Relaxed surfaces of CdCuAlS3 (C2221)

Miller indices refer to the conventional cell with roughly a = 16.3 Å, b = 5.5 Å, c = 5.5 Å. A slab's termination, or an adsorbate's site, needn't be the most stable one. Unless it was free, the lattice is the bulk crystal's, which may come from another functional.

A (011) slab (12 Al, 12 Cd, 12 Cu and 36 S atoms), relaxed in r2SCAN+rVV10:
72
Lattice="7.678 0 0 0 16.4982 0 0 0 24.0584" pbc="T T F"
S 1.876 2.411 6.837
S 5.671 14.069 6.939
S 5.716 8.282 6.988
S 1.929 14.096 6.983
S 5.78 2.486 7.244
S 1.855 8.249 7.344
Cd 3.689 3.764 7.634
Cd 0.139 3.848 7.676
Cu 7.619 14.922 7.675
Al 3.815 14.997 7.653
Al 7.521 9.07 7.883
Cu 3.896 9.188 7.873
Cu 1.861 1.537 8.937
Cd 1.86 12.457 8.874
Cd 5.75 12.53 8.916
Cu 5.802 7.24 9.009
Al 5.758 1.314 9.132
S 3.885 5.767 9.092
S 3.794 0.133 9.157
S 7.671 0.091 9.207
S 0.019 5.791 9.211
Al 1.972 6.972 9.183
S 7.615 10.863 9.192
S 3.823 10.908 9.305
S 1.845 14.01 10.943
S 5.699 2.542 11.045
S 1.928 2.582 11.024
S 5.767 14.046 11.003
Cu 3.79 15.262 11.018
Cd 3.834 4.243 11.139
S 1.94 8.253 11.088
S 5.688 8.292 11.097
Cu 7.674 9.511 11.079
Al 3.798 9.59 11.141
Al 7.659 15.286 11.058
Cd 7.633 4.145 11.185
Al 1.909 1.341 12.918
Cd 5.752 12.394 12.873
Cd 1.873 12.492 12.919
S 0.018 0.042 12.961
S 3.767 0.004 12.97
Cu 5.711 1.262 12.98
Cu 1.917 7.013 13.041
Al 5.725 7.037 13.001
S 0.008 10.791 13.013
S 3.779 10.831 13.035
S 3.862 5.761 13.115
S 7.618 5.797 13.055
S 1.884 2.659 14.753
S 5.688 14.04 14.847
S 5.77 2.614 14.866
S 5.714 8.34 14.851
S 1.913 8.383 14.901
Al 7.627 9.563 14.926
Al 3.735 15.221 14.875
S 1.822 14.017 14.966
Cu 7.583 15.489 15.049
Cd 7.635 4.281 15.142
Cu 3.846 9.786 15.122
Cd 3.846 4.208 15.184
Al 5.864 0.821 16.176
Cu 1.811 0.939 16.185
Al 1.892 6.748 16.405
Cu 5.766 6.672 16.384
Cd 2.018 12.013 16.424
Cd 5.568 12.097 16.382
S 3.852 0 16.715
S 7.605 10.735 16.814
S 7.669 0.033 17.071
S 0.036 5.82 17.119
S 3.778 5.847 17.075
S 3.831 10.66 17.222

A (011) slab (18 Al, 18 Cd, 18 Cu and 54 S atoms), relaxed in r2SCAN+rVV10 with the first 36 atoms held:
108
Lattice="7.678 0 0 0 16.4982 0 0 0 29.8168" pbc="T T F"
S 7.619 5.747 12.948
S 3.785 0 13.014
S 7.675 0 12.964
Al 1.891 1.263 12.989
Cu 5.73 1.251 12.989
S 3.841 5.747 13.029
Cu 1.891 6.998 12.989
Al 5.73 6.986 12.989
S 0.012 10.751 13.02
S 3.77 10.751 12.958
Cd 5.73 12.317 12.989
Cd 1.891 12.431 12.989
S 1.845 2.502 14.878
S 5.764 2.502 14.939
Cd 3.805 4.067 14.908
Cd 7.644 4.182 14.908
S 1.86 8.249 14.934
S 5.749 8.249 14.883
Cu 3.805 9.5 14.908
Al 7.644 9.512 14.908
S 1.916 13.996 14.949
S 5.693 13.996 14.868
Al 3.805 15.235 14.908
Cu 7.644 15.247 14.908
S 3.824 0 16.803
Cu 1.879 1.251 16.828
Al 5.718 1.263 16.828
S 3.768 5.747 16.787
Al 1.879 6.986 16.828
Cu 5.718 6.998 16.828
S 7.597 10.751 16.797
Cd 1.879 12.317 16.828
Cd 5.718 12.431 16.828
S 7.613 0 16.853
S 7.669 5.747 16.868
S 3.839 10.751 16.859
S 1.886 2.294 6.887
S 5.729 8.249 6.964
S 5.664 14.036 6.959
S 1.925 14.064 7.002
S 5.777 2.392 7.256
S 1.851 8.224 7.298
Cd 3.695 3.684 7.622
Cd 0.138 3.759 7.643
Cu 7.613 14.879 7.696
Al 3.809 14.961 7.677
Cu 3.896 9.15 7.821
Al 7.527 9.06 7.852
Cd 1.86 12.435 8.908
Cu 1.867 1.474 9.012
S 3.883 5.73 9.026
Cu 5.802 7.207 8.984
Cd 5.75 12.516 8.955
S 0.02 5.742 9.13
Al 1.968 6.934 9.128
S 7.672 0.03 9.246
S 3.797 0.065 9.219
Al 5.757 1.242 9.163
S 7.613 10.831 9.187
S 3.827 10.87 9.248
S 1.935 8.213 11.034
S 1.852 13.951 10.993
S 1.939 2.534 11.099
S 5.697 2.505 11.055
Cd 7.638 4.088 11.077
Cd 3.839 4.206 11.062
S 5.697 8.244 11.081
Al 3.801 9.539 11.065
Cu 7.669 9.479 11.069
S 5.769 13.966 11.073
Cu 3.802 15.198 11.091
Al 7.658 15.213 11.089
S 5.67 2.534 18.717
Cd 7.65 4.088 18.74
S 1.913 8.244 18.736
Cu 7.619 9.479 18.747
S 1.84 13.966 18.744
Cu 3.807 15.198 18.725
Al 7.63 15.213 18.727
S 1.912 2.505 18.762
Cd 3.77 4.206 18.755
S 5.674 8.213 18.782
Al 3.808 9.539 18.752
S 5.757 13.951 18.824
S 7.615 0.03 20.571
S 3.812 0.065 20.598
S 7.674 10.831 20.63
S 3.782 10.87 20.569
Al 1.852 1.242 20.654
S 7.589 5.742 20.687
Al 5.642 6.934 20.689
Cu 5.742 1.474 20.805
S 3.726 5.73 20.791
Cu 1.807 7.207 20.833
Cd 5.749 12.435 20.909
Cd 1.859 12.516 20.861
Al 0.082 9.06 21.964
Cu 3.713 9.15 21.996
Cu 7.675 14.879 22.12
Al 3.8 14.961 22.14
Cd 3.915 3.684 22.195
Cd 7.471 3.759 22.174
S 5.758 8.224 22.518
S 1.832 2.392 22.561
S 5.685 14.064 22.814
S 5.724 2.294 22.93
S 1.881 8.249 22.853
S 1.945 14.036 22.858
